LaRh2Si2O (I4/mmm)

LaRh2Si2O was modelled from LaRh2Si2N (I4/mmm; itself a constructed crystal) by replacing N by O.

We optimised the atoms and lattice with plane-wave r2SCAN in VASP, keeping the symmetry. For comparison we relaxed it with the machine-learned potential SevenNet-l3i5.

Computing times, on virtual CPUs of a shared Intel Xeon server
Method | k-points | One run
r2SCAN (VASP) | 10×10×10 | not given
r2SCAN (GPAW) | 10×10×10 | 15 min on 8 CPUs
SCAN (VASP) | 10×10×10 | not given
TM (VASP) | 10×10×10 | not given
SevenNet-l3i5 | n/a | under 1 s on 1 CPU
PBEsol+DMFT (w2dynamics) | 10×10×10 | not given
One run is the wall time to compute the 6-atom cell from scratch, at fixed geometry with those k-points, plus any analysis of its bands, orbitals and charges, which differs between methods. DMFT's k-points and times are for primitive cells, which can have fewer atoms, and one run covers its bands and all the iterations of its loop.

A machine-learned potential finds that this structure, once disturbed, distorts and gains at least 10 meV per atom. The density of states is a broadened average over interpolated bands, and can be 20% or more from the value at the Fermi level itself. The k-mesh alone can make changes of about 3% in the density of states, so its trend here is hardly resolved.

The crystal is tetragonal (I4/mmm). Its primitive cell in JSON:
{"lattice_angstrom": [[-4.066, 0.0, 0.0], [0.0, 4.066, 0.0], [2.033, -2.033, -5.8004]], "species": ["O", "Si", "Si", "Rh", "Rh", "La"], "fractional": [[0.5, 0.5, 0.0], [0.6505, 0.6505, 0.301], [0.3495, 0.3495, 0.699], [0.75, 0.25, 0.5], [0.25, 0.75, 0.5], [0.0, 0.0, 0.0]]}

At 0 K, SevenNet-l3i5 finds it unstable, with imaginary vibration at the zone centre (down to 208i cm⁻¹).

Property | r2SCAN | SevenNet-l3i5
Formation energy (eV/atom) | −1.583 | −1.279
Volume per atom (Å³) | 15.98 | 16.55
Bulk modulus (GPa) | n/a | 155
Density of states within 0.4 eV of E_F (states/eV per atom) | 0.39 | n/a

It has no band gap in r2SCAN. Dynamical mean-field theory (PBEsol+DMFT in w2dynamics; U = 4.5 eV and J = 0.67 eV on Rh d; a static U of 8 eV on O p; no 4f states) describes the paramagnet at 600 K. Such results depend on U and J, and some true Mott insulators stay metals. The paramagnet is a Fermi liquid. It has a mass enhancement of 1.0 and no large unscreened d moment.